Relaxed structures from a DFT study of Co on Si's site in Si (Fd-3m)

They can include metastable forms and reference structures, such as a clean host or a free molecule. Learned potentials proposed many of the starting structures, and made any amorphous part.

A periodic cell (CoSi255, net moment 1 μB), relaxed in HSE06:
256
Lattice="-10.8781 10.8781 10.8781 10.8781 -10.8781 10.8781 10.8781 10.8781 -10.8781" pbc="T T T"
Si 9.526 9.525 -9.512
Si 10.881 8.16 -8.153
Si 8.173 10.881 -8.143
Si 9.518 6.798 -6.798
Si 6.804 9.525 -6.79
Si 13.597 8.138 -5.443
Si 8.163 8.16 -5.436
Si 5.441 10.881 -5.432
Si 5.44 16.31 -5.434
Si 6.799 6.797 -4.081
Si 12.237 6.785 -4.079
Si 4.079 9.521 -4.074
Si 9.528 9.516 -4.072
Si 6.804 12.239 -4.073
Si 4.078 14.954 -4.074
Si 8.153 5.432 -2.721
Si 13.596 5.426 -2.72
Si 10.873 8.137 -2.719
Si 5.44 8.157 -2.719
Si 2.716 10.878 -2.716
Si 8.165 10.878 -2.716
Si 5.441 13.598 -2.716
Si 4.079 1.36 -1.36
Si 9.511 1.36 -1.36
Si 14.957 1.36 -1.36
Si 1.364 4.076 -1.36
Si 6.793 4.076 -1.359
Si 12.233 4.07 -1.359
Si 17.68 4.071 -1.36
Si 4.079 6.799 -1.36
Si 9.512 6.785 -1.357
Si 14.957 6.781 -1.36
Si 6.802 9.516 -1.36
Si 12.235 9.483 -1.351
Si 4.079 12.238 -1.36
Si 0.006 0.003 0.003
Si 5.435 0 0.003
Si 10.872 0.004 0.003
Si 16.321 0.004 0.005
Si 2.722 2.719 0.003
Si 8.151 2.716 0.003
Si 13.592 2.715 0.005
Si 0.005 5.432 0.002
Si 5.438 5.44 0.002
Si 10.87 5.425 0.003
Si 16.317 5.426 0.001
Si 13.589 8.124 0.008
Si 2.717 8.157 0
Si 8.163 8.158 0
Si 5.441 10.878 -0.004
Si 2.716 13.598 -0.003
Si 4.078 -1.362 1.364
Si 9.512 -1.355 1.365
Si 14.957 -1.351 1.364
Si 1.365 1.36 1.366
Si 6.792 1.359 1.366
Si 12.227 1.36 1.37
Si 17.686 1.359 1.37
Si -1.355 4.074 1.365
Si 4.079 4.081 1.364
Si 9.509 4.072 1.366
Si 14.957 4.07 1.364
Si 1.358 6.797 1.362
Si 6.8 6.8 1.361
Si 12.23 6.776 1.367
Si 4.078 9.521 1.355
Si 9.529 9.521 1.355
Si 1.353 12.239 1.354
Si 6.804 12.237 1.354
Si 4.079 14.954 1.355
Si 1.357 17.676 1.361
Si 5.438 -2.72 2.726
Si 10.875 -2.713 2.722
Si 16.319 -2.706 2.727
Si 2.722 0 2.727
Si 8.15 0.001 2.729
Si 13.594 0.004 2.725
Si 0.007 2.718 2.729
Si 5.435 2.72 2.727
Si 10.862 2.716 2.735
Si 16.319 2.716 2.725
Si -2.717 5.432 2.722
Si 2.719 5.439 2.726
Si 8.155 5.437 2.725
Si 13.594 5.425 2.727
Si -0.006 8.16 2.717
Si 5.44 8.166 2.714
Si 10.88 8.155 2.718
Si 2.716 10.882 2.713
Si 8.167 10.879 2.712
Si -0.01 13.597 2.712
Si 5.441 13.594 2.713
Si 2.717 16.31 2.715
Si 9.518 -4.079 4.079
Si 14.959 -4.066 4.085
Si 1.366 -1.362 4.09
Si 6.793 -1.357 4.092
Si 12.232 -1.355 4.085
Si -1.337 1.359 4.103
Si 4.079 1.36 4.091
Si 9.494 1.361 4.103
Si 14.957 1.36 4.086
Si -4.075 4.074 4.085
Si 1.365 4.076 4.092
Si 6.791 4.081 4.09
Si 12.231 4.072 4.088
Si -1.361 6.798 4.079
Si 4.076 6.812 4.074
Si 9.517 6.799 4.08
Si 14.954 6.785 4.085
Si 1.353 9.525 4.071
Si 6.803 9.524 4.074
Si -1.384 12.237 4.056
Si 4.079 12.238 4.073
Si 1.354 14.952 4.074
Si 4.081 17.664 4.075
Si 8.156 -2.723 5.442
Si 13.595 -2.713 5.444
Si 10.869 0.001 5.447
Si -2.711 2.718 5.447
Si 13.594 2.716 5.446
Si 0.001 5.443 5.441
Si 10.872 5.437 5.442
Si 5.438 5.46 5.435
Si -2.723 8.16 5.434
Si 2.716 8.172 5.432
Si 8.161 8.166 5.437
Si -0.016 10.881 5.424
Si 5.441 10.882 5.434
Si -2.728 13.597 5.43
Si 2.716 13.594 5.434
Si -0.004 16.31 5.437
Si 5.441 16.303 5.432
Si 0.034 0.001 5.474
Si 5.43 0 5.459
Si 2.727 2.72 5.459
Si 8.123 2.718 5.474
Si 6.806 -4.102 6.792
Si 12.235 -4.078 6.798
Si 4.087 -1.395 6.798
Si 9.506 -1.357 6.805
Si 12.232 1.359 6.805
Si -1.349 4.077 6.804
Si 4.071 4.115 6.798
Si 9.508 4.081 6.806
Si -4.078 6.798 6.798
Si 1.352 6.821 6.792
Si 6.799 6.812 6.799
Si 12.236 6.8 6.797
Si -1.369 9.525 6.793
Si 4.078 9.527 6.795
Si 9.523 9.524 6.794
Si -4.086 12.239 6.793
Si 1.349 12.237 6.789
Si 6.808 12.238 6.789
Si 4.079 14.949 6.795
Si -1.366 14.952 6.794
Si 1.42 1.349 6.86
Si 6.737 1.371 6.86
Si 8.165 -5.453 8.156
Si 13.597 -5.438 8.157
Si 5.446 -2.754 8.151
Si 10.872 -2.72 8.159
Si 2.781 -0.067 8.222
Si 8.138 0 8.167
Si 0.018 2.72 8.167
Si 10.87 2.72 8.162
Si 5.376 2.787 8.222
Si -2.715 5.439 8.159
Si 13.595 5.44 8.159
Si 2.711 5.473 8.151
Si 8.163 5.46 8.159
Si -5.44 8.157 8.157
Si -0.008 8.173 8.156
Si 5.439 8.172 8.158
Si 10.883 8.166 8.157
Si -8.156 10.878 8.156
Si -2.727 10.882 8.156
Si 2.714 10.882 8.154
Si 8.164 10.882 8.156
Si -5.443 13.598 8.156
Si -0.007 13.594 8.156
Si 5.443 13.593 8.154
Si 9.524 -9.519 9.519
Si 9.523 -4.093 9.516
Si 6.8 -1.395 9.511
Si 12.233 -1.362 9.519
Si -1.349 1.36 9.519
Co 4.079 1.36 9.518
Si 9.506 1.36 9.519
Si -4.076 4.081 9.519
Si 1.357 4.114 9.51
Si 6.8 4.115 9.526
Si 12.233 4.081 9.518
Si -6.8 6.799 9.519
Si -1.366 6.812 9.516
Si 4.079 6.817 9.519
Si 9.523 6.812 9.521
Si -9.514 9.522 9.519
Si -4.085 9.521 9.518
Si 1.355 9.527 9.518
Si 6.802 9.527 9.519
Si 5.375 -0.068 10.816
Si 2.781 2.786 10.815
Si 8.164 -8.163 10.881
Si 8.163 -2.741 10.878
Si 0.018 0 10.87
Si 10.87 -0.001 10.875
Si -2.713 2.72 10.875
Si 8.138 2.719 10.87
Si -5.438 5.44 10.878
Si 10.872 5.439 10.878
Si -0.005 5.46 10.878
Si 5.446 5.473 10.886
Si -8.159 8.157 10.88
Si -2.726 8.166 10.88
Si 2.718 8.172 10.879
Si 8.165 8.173 10.881
Si 6.799 -4.093 12.239
Si 4.071 -1.395 12.24
Si 9.508 -1.362 12.231
Si 6.737 1.348 12.177
Si 1.42 1.371 12.177
Si -1.35 4.081 12.231
Si 4.087 4.114 12.239
Si 9.506 4.076 12.233
Si -4.079 6.8 12.24
Si 1.359 6.812 12.238
Si 6.806 6.821 12.245
Si 5.438 -2.741 13.602
Si 2.727 0 13.578
Si 8.123 0.001 13.563
Si 0.034 2.718 13.563
Si 5.43 2.719 13.578
Si -2.715 5.437 13.595
Si 8.156 5.443 13.596
Si 2.719 5.459 13.602
Si 1.364 -1.357 14.945
Si 6.791 -1.362 14.947
Si -1.337 1.361 14.934
Si 4.079 1.36 14.946
Si -4.074 4.072 14.949
Si 1.366 4.081 14.947
Si 6.793 4.076 14.945
Si 2.719 -2.72 16.312
Si 0.007 0.001 16.308
Si 5.435 -0.001 16.31
Si -2.705 2.716 16.302
Si 2.722 2.72 16.31
Si 0.002 5.437 16.312
Si 5.438 5.439 16.311
Si 4.079 -1.362 17.673
Si 1.365 1.359 17.672
Si -1.352 4.072 17.671
Si 4.078 4.081 17.673
Si 0.006 2.716 19.034

A periodic cell (CoSi255, charge -1, net moment 2 μB), relaxed in HSE06:
256
Lattice="-10.8781 10.8781 10.8781 10.8781 -10.8781 10.8781 10.8781 10.8781 -10.8781" pbc="T T T"
Si 10.874 8.157 -8.158
Si 12.234 9.519 -6.799
Si 9.512 12.24 -6.8
Si 10.878 5.438 -5.439
Si 8.153 8.154 -5.442
Si 10.873 10.879 -5.441
Si 9.52 4.079 -4.078
Si 14.955 4.085 -4.075
Si 6.794 6.79 -4.083
Si 12.236 6.8 -4.081
Si 9.512 9.516 -4.084
Si 6.783 12.241 -4.094
Si 5.443 2.717 -2.716
Si 10.882 2.727 -2.711
Si 16.314 2.724 -2.715
Si 2.722 5.427 -2.724
Si 8.16 5.44 -2.717
Si 13.6 5.45 -2.715
Si 5.436 8.153 -2.724
Si 10.878 8.161 -2.724
Si 8.136 10.877 -2.741
Si 5.434 13.605 -2.727
Si 4.08 1.358 -1.358
Si 14.954 1.364 -1.354
Si 20.39 1.362 -1.354
Si 1.358 4.078 -1.357
Si 6.799 4.079 -1.357
Si 12.238 4.095 -1.352
Si 4.077 6.793 -1.363
Si 9.518 6.804 -1.359
Si 6.793 9.516 -1.365
Si 12.232 9.52 -1.363
Si 4.077 12.241 -1.366
Si 9.489 12.235 -1.389
Si 1.361 14.963 -1.363
Si 6.796 14.958 -1.361
Si 9.533 1.362 -1.344
Si 5.443 0.001 0.003
Si 10.888 -0.001 0.011
Si 16.306 0.001 0.011
Si 21.751 -0.002 0.003
Si 2.719 2.717 0.001
Si 8.166 2.727 0.005
Si 13.598 2.73 0.005
Si 0 5.44 0.001
Si 5.438 5.438 0.001
Si 10.889 5.466 0.012
Si 2.719 8.157 -0.003
Si 8.153 8.161 0.001
Si 5.436 10.879 -0.005
Si 10.837 10.88 -0.04
Si 2.718 13.599 -0.003
Si 8.155 13.595 -0.004
Si 0 16.318 0.001
Si 5.437 16.316 0.001
Si 4.082 -1.359 1.361
Si 9.523 -1.365 1.363
Si 14.952 -1.366 1.365
Si 20.39 -1.363 1.361
Si 1.356 1.359 1.361
Si 6.804 1.362 1.361
Si 12.242 1.366 1.365
Si 17.671 1.364 1.363
Si -1.364 4.084 1.362
Si 4.078 4.078 1.36
Si 9.525 4.095 1.361
Si 14.954 4.097 1.363
Si 1.36 6.8 1.361
Si 6.796 6.8 1.359
Si 12.246 6.845 1.369
Si -1.358 9.52 1.359
Si 4.078 9.519 1.357
Si 9.514 9.52 1.355
Si 1.36 12.237 1.357
Si 6.796 12.236 1.359
Si -1.358 14.957 1.359
Si 4.078 14.956 1.361
Si 1.36 17.678 1.361
Si 5.442 -2.721 2.72
Si 2.719 0 2.72
Si 8.164 0 2.72
Si 13.597 0 2.72
Si 19.03 0 2.72
Si -0.004 2.721 2.72
Si 5.442 2.721 2.72
Si 10.882 2.73 2.721
Si 16.312 2.73 2.719
Si 2.719 5.439 2.72
Si 8.162 5.45 2.723
Si 13.597 5.467 2.72
Si 0.001 8.161 2.72
Si 5.437 8.161 2.72
Si 10.895 8.209 2.742
Si -2.719 10.878 2.72
Si 2.719 10.878 2.72
Si 8.157 10.878 2.72
Si 0 13.595 2.72
Si 5.437 13.595 2.72
Si -2.725 16.306 2.723
Si 2.719 16.317 2.72
Si 4.078 -4.078 4.079
Si 6.804 -1.363 4.078
Si 12.242 -1.366 4.075
Si 17.671 -1.365 4.077
Si 4.082 1.359 4.079
Si 9.523 1.364 4.077
Si 14.952 1.366 4.075
Si 1.36 4.078 4.079
Si 6.802 4.085 4.078
Si 12.24 4.097 4.077
Si -1.357 6.799 4.081
Si 4.078 6.8 4.079
Si 9.525 6.821 4.073
Si -4.075 9.519 4.085
Si 1.36 9.519 4.082
Si 6.796 9.52 4.081
Si -1.358 12.236 4.081
Si 4.078 12.237 4.083
Si 9.514 12.237 4.085
Si 1.36 14.956 4.079
Si 6.795 14.957 4.081
Si -1.364 17.671 4.078
Si 5.438 -5.438 5.439
Si 2.719 -2.717 5.439
Si 8.166 -2.727 5.435
Si 13.598 -2.731 5.435
Si 5.443 -0.001 5.437
Si 10.888 0.001 5.429
Si 16.306 -0.001 5.429
Si -2.728 2.727 5.435
Si 2.719 2.717 5.439
Si 8.163 2.724 5.436
Si 13.596 2.73 5.435
Si 0 5.438 5.439
Si 5.438 5.44 5.439
Si 10.879 5.457 5.438
Si -2.715 8.16 5.439
Si 2.719 8.157 5.443
Si 8.155 8.161 5.444
Si 0.002 10.879 5.444
Si 5.436 10.877 5.444
Si -2.717 13.595 5.444
Si 2.719 13.599 5.443
Si 8.153 13.596 5.439
Si -5.399 10.878 5.48
Si 10.837 10.877 5.48
Si 6.799 -4.079 6.797
Si 12.238 -4.095 6.792
Si 4.08 -1.358 6.797
Si 9.533 -1.363 6.784
Si 14.954 -1.365 6.794
Si 1.358 1.358 6.798
Si 6.804 1.362 6.794
Si 12.24 1.364 6.794
Si -1.362 4.079 6.797
Si 4.08 4.078 6.797
Si 9.522 4.088 6.795
Si 14.956 4.095 6.792
Si -4.08 6.804 6.799
Si 1.361 6.794 6.803
Si 6.796 6.799 6.8
Si 12.244 6.82 6.792
Si -6.794 9.519 6.803
Si -1.355 9.516 6.805
Si 4.077 9.516 6.805
Si 9.488 9.521 6.828
Si -4.051 12.235 6.828
Si 1.36 12.241 6.805
Si 6.793 12.24 6.805
Si 8.18 0.001 8.137
Si 10.878 -8.161 8.164
Si 8.16 -5.44 8.157
Si 5.443 -2.717 8.156
Si 10.882 -2.727 8.151
Si 2.719 0 8.158
Si 13.597 0 8.153
Si -0.005 2.717 8.156
Si 5.438 2.717 8.154
Si 10.881 2.724 8.154
Si -2.722 5.44 8.157
Si 2.716 5.428 8.163
Si 8.156 5.438 8.161
Si 13.594 5.45 8.155
Si -5.44 8.16 8.164
Si 0.002 8.154 8.164
Si 5.434 8.151 8.167
Si 10.873 8.161 8.162
Si -8.159 10.878 8.16
Si -2.698 10.877 8.181
Si 2.719 10.878 8.165
Si 8.136 10.879 8.181
Si 6.794 -6.79 9.523
Si 4.072 -4.058 9.526
Si 9.52 -4.08 9.518
Si 6.827 -1.357 9.49
Si 12.239 -1.363 9.512
Si 4.084 1.359 9.515
Si 9.523 1.362 9.513
Si 1.366 4.058 9.526
Si 6.798 4.074 9.519
Si -6.798 6.8 9.521
Si -1.356 6.79 9.523
Si 4.078 6.783 9.526
Si 9.516 6.799 9.521
Si -9.52 9.52 9.52
Si -4.074 9.516 9.524
Si 1.362 9.514 9.524
Si 6.783 9.515 9.534
Si 5.479 -0.001 10.838
Si 8.153 -8.154 10.882
Si 5.437 -5.421 10.88
Si 2.741 -2.669 10.896
Si 8.161 -2.717 10.874
Si 10.88 -0.002 10.874
Si 2.696 2.67 10.895
Si 8.163 2.718 10.879
Si 0.001 5.421 10.88
Si 5.427 5.412 10.89
Si 2.718 8.147 10.883
Si -8.159 8.161 10.879
Si -2.716 8.154 10.882
Si 8.15 8.151 10.883
Si 6.791 -4.058 12.245
Si 4.094 -1.253 12.225
Si 1.345 1.254 12.223
Si 6.802 1.358 12.233
Si 4.07 4.033 12.246
Si -1.354 4.058 12.245
Si -4.076 6.794 12.24
Si 1.362 6.781 12.241
Si 6.791 6.783 12.239
Si 8.154 -5.428 13.595
Si 5.422 -2.67 13.576
Co 2.718 0 13.597
Si 0.016 2.67 13.576
Si 5.421 2.669 13.62
Si -2.716 5.428 13.595
Si 2.719 5.411 13.598
Si 0.004 8.148 13.597
Si 5.434 8.147 13.599
Si 4.07 -4.033 14.95
Si 1.367 4.033 14.949
Si 6.791 -6.784 14.957
Si 1.345 -1.253 14.973
Si 4.093 1.252 14.972
Si 6.791 4.057 14.951
Si -1.353 6.783 14.957
Si 4.076 6.781 14.955
Si 5.427 -5.412 16.306
Si 2.697 -2.67 16.301
Si 2.741 2.669 16.3
Si 0.011 5.412 16.306
Si 5.437 5.421 16.316
Si 1.353 1.358 17.681
Si -1.36 4.074 17.677
Si 4.072 4.057 17.669

A periodic cell (CoSi255, charge -2, net moment 3 μB), relaxed in HSE06:
256
Lattice="-10.8781 10.8781 10.8781 10.8781 -10.8781 10.8781 10.8781 10.8781 -10.8781" pbc="T T T"
Si 9.518 9.519 -9.52
Si 10.882 8.163 -8.158
Si 8.158 10.878 -8.158
Si 9.524 6.805 -6.8
Si 6.798 9.516 -6.799
Si 10.879 5.441 -5.436
Si 8.16 8.16 -5.436
Si 9.516 4.078 -4.08
Si 6.797 6.797 -4.08
Si 12.236 6.8 -4.074
Si 4.078 9.517 -4.08
Si 9.519 9.517 -4.074
Si 6.792 12.237 -4.085
Si 4.08 14.962 -4.08
Si 10.879 2.722 -2.717
Si 2.723 5.446 -2.712
Si 8.161 5.442 -2.716
Si 13.602 5.432 -2.727
Si 5.441 8.16 -2.717
Si 10.886 8.167 -2.708
Si 2.719 10.878 -2.719
Si 8.151 10.883 -2.727
Si 5.437 13.6 -2.722
Si 2.715 16.31 -2.712
Si 9.524 1.359 -1.353
Si 14.956 1.362 -1.359
Si 6.797 4.078 -1.361
Si 12.236 4.084 -1.358
Si 4.078 6.805 -1.353
Si 9.521 6.802 -1.356
Si 14.947 6.794 -1.365
Si 1.357 9.519 -1.359
Si 6.803 9.518 -1.358
Si 4.081 12.237 -1.359
Si 9.513 12.228 -1.365
Si 1.36 14.951 -1.353
Si 10.882 0 0.005
Si 16.312 0 0.005
Si 2.72 2.719 -0.004
Si 8.16 2.722 0.001
Si 13.598 2.724 0.001
Si 0.001 5.437 -0.002
Si 5.441 5.441 0.001
Si 10.886 5.45 0.009
Si 2.719 8.163 0.005
Si 8.169 8.167 0.009
Si 5.443 10.88 0.001
Si 2.719 13.593 0.005
Si -0.003 16.315 0.001
Si 4.077 -1.358 1.357
Si 9.518 -1.362 1.36
Si 14.955 -1.362 1.362
Si 1.361 1.358 1.357
Si 6.798 1.359 1.358
Si 12.24 1.363 1.362
Si 17.676 1.362 1.36
Si -1.354 4.073 1.361
Si 4.078 4.079 1.358
Si 9.519 4.084 1.359
Si 14.955 4.088 1.361
Si 1.357 6.799 1.36
Si 6.803 6.8 1.359
Si 12.24 6.823 1.363
Si 4.081 9.521 1.362
Si 9.541 9.521 1.363
Si 1.356 12.236 1.362
Si 6.807 12.236 1.361
Si 4.081 14.957 1.36
Si 1.36 17.678 1.358
Si 5.434 -2.715 2.719
Si 2.719 0 2.72
Si 8.158 0 2.72
Si 13.597 0 2.72
Si 0.004 2.715 2.719
Si 5.434 2.715 2.72
Si 10.879 2.724 2.721
Si 16.315 2.724 2.718
Si -2.713 5.432 2.715
Si 2.719 5.439 2.72
Si 8.151 5.432 2.724
Si 13.597 5.454 2.72
Si -0.005 8.16 2.718
Si 5.443 8.16 2.721
Si 2.719 10.878 2.72
Si 8.173 10.878 2.72
Si -0.005 13.597 2.721
Si 5.443 13.597 2.718
Si -2.713 16.325 2.724
Si 2.719 16.317 2.72
Si 10.886 8.167 2.752
Si 4.078 -4.079 4.081
Si 1.361 -1.358 4.082
Si 6.798 -1.359 4.081
Si 12.24 -1.363 4.077
Si -1.36 1.359 4.081
Si 4.077 1.358 4.082
Si 9.518 1.362 4.079
Si 14.955 1.362 4.077
Si -4.081 4.084 4.08
Si 1.36 4.079 4.081
Si 6.792 4.073 4.079
Si 12.239 4.088 4.078
Si -1.365 6.8 4.08
Si 4.081 6.799 4.079
Si 9.512 6.793 4.069
Si 1.356 9.521 4.077
Si 6.807 9.52 4.078
Si -1.369 12.236 4.078
Si 4.081 12.236 4.077
Si 1.357 14.957 4.079
Si 2.72 -2.719 5.444
Si 8.16 -2.722 5.438
Si 13.598 -2.724 5.438
Si 0 0.001 5.444
Si 5.437 -0.001 5.444
Si 10.882 0 5.435
Si 16.312 0 5.435
Si -2.723 2.722 5.438
Si 2.718 2.718 5.444
Si 8.156 2.718 5.442
Si 13.596 2.724 5.438
Si -0.003 5.441 5.438
Si 5.437 5.437 5.442
Si 10.876 5.444 5.441
Si -2.731 8.167 5.43
Si 2.719 8.163 5.435
Si 8.163 8.157 5.441
Si 13.565 8.167 5.431
Si 10.886 10.846 5.431
Si -0.005 10.88 5.438
Si 5.443 10.877 5.438
Si -2.726 13.599 5.441
Si 2.719 13.593 5.435
Si -5.438 16.312 5.441
Si 14.947 -6.794 6.804
Si 6.797 -4.078 6.801
Si 12.236 -4.084 6.798
Si 4.077 -1.358 6.808
Si 9.524 -1.359 6.793
Si 1.361 1.358 6.808
Si 6.797 1.361 6.804
Si 12.238 1.362 6.798
Si -1.359 4.078 6.801
Si 4.08 4.078 6.804
Si 9.519 4.081 6.798
Si -4.083 6.802 6.796
Si 1.36 6.805 6.793
Si 6.8 6.8 6.798
Si 12.247 6.793 6.804
Si -1.365 9.517 6.798
Si 4.081 9.519 6.799
Si 9.512 9.528 6.804
Si -4.075 12.228 6.804
Si 1.357 12.237 6.799
Si 6.803 12.239 6.798
Si 4.078 14.951 6.793
Si -5.448 8.167 8.148
Si 8.161 -5.442 8.156
Si 5.44 -2.721 8.164
Si 10.879 -2.722 8.156
Si 2.719 0 8.174
Si 8.166 -0.004 8.151
Si -0.002 2.721 8.164
Si 5.43 2.711 8.17
Si 10.875 2.718 8.161
Si -2.723 5.442 8.156
Si 2.715 5.446 8.151
Si 8.155 5.436 8.162
Si -0.003 8.16 8.156
Si 5.437 8.156 8.161
Si 10.876 8.157 8.153
Si -2.713 10.883 8.166
Si 2.719 10.878 8.159
Si 8.151 10.874 8.166
Si -5.438 13.599 8.153
Si 5.441 13.596 8.156
Si 6.797 -6.797 9.52
Si 12.236 -6.8 9.514
Si 9.516 -4.078 9.52
Si 1.362 -1.357 9.542
Si 6.804 -1.35 9.513
Si 4.076 1.357 9.542
Si 9.513 1.361 9.52
Si -4.078 4.078 9.519
Si 1.369 4.085 9.513
Si 6.795 4.076 9.522
Si -6.799 6.8 9.514
Si -1.359 6.797 9.52
Si 4.08 6.794 9.52
Si 9.519 6.8 9.517
Si -4.081 9.518 9.514
Si 1.36 9.517 9.519
Si 6.792 9.519 9.525
Si -6.801 12.236 9.51
Si 8.16 -8.16 10.876
Si 5.44 -5.433 10.877
Si 2.751 -2.711 10.887
Si 8.152 -2.721 10.877
Si 0.008 0.032 10.887
Si 5.43 -0.032 10.886
Si 10.873 -0.001 10.879
Si -2.715 2.721 10.877
Si 2.687 2.711 10.886
Si 8.147 2.711 10.887
Si -5.441 5.441 10.876
Si -0.002 5.434 10.877
Si 5.43 5.428 10.887
Si -8.161 8.16 10.874
Si -2.723 8.16 10.876
Si 2.718 8.154 10.88
Si 8.156 8.156 10.88
Si -5.441 10.88 10.874
Si 6.803 -4.084 12.248
Si 9.509 -1.358 12.24
Si 6.775 1.357 12.241
Si -1.366 4.085 12.248
Si 4.076 4.056 12.241
Si 9.513 4.078 12.237
Si -4.086 6.805 12.239
Si 1.361 6.79 12.24
Si 6.797 6.794 12.237
Si 4.054 -1.334 12.263
Si 1.385 1.334 12.264
Si 5.43 -2.711 13.566
Co 2.719 0 13.598
Si 8.143 0 13.598
Si 0.008 2.711 13.566
Si 5.43 2.711 13.63
Si -2.727 5.446 13.593
Si 2.719 5.424 13.598
Si 0 8.154 13.597
Si 5.437 8.154 13.599
Si 1.385 -1.334 14.932
Si 4.053 1.334 14.933
Si 6.803 4.084 14.947
Si 4.076 -4.056 14.955
Si 6.775 -1.357 14.955
Si -1.337 1.357 14.955
Si -4.075 4.078 14.958
Si 1.362 4.056 14.955
Si -1.359 6.794 14.959
Si 4.077 6.79 14.956
Si 5.43 -5.428 16.309
Si 5.43 0.032 16.309
Si -2.709 2.711 16.309
Si 2.751 2.711 16.309
Si -5.437 5.437 16.316
Si 0.008 5.428 16.309
Si 4.076 -1.357 17.654
Si 1.362 1.357 17.654
Si -1.357 4.076 17.674
Si 2.719 0 19.022
Si 0.008 2.711 19.026
Si 1.361 -1.358 20.388
Si -1.359 1.361 20.392
Si 0 -0.001 21.752
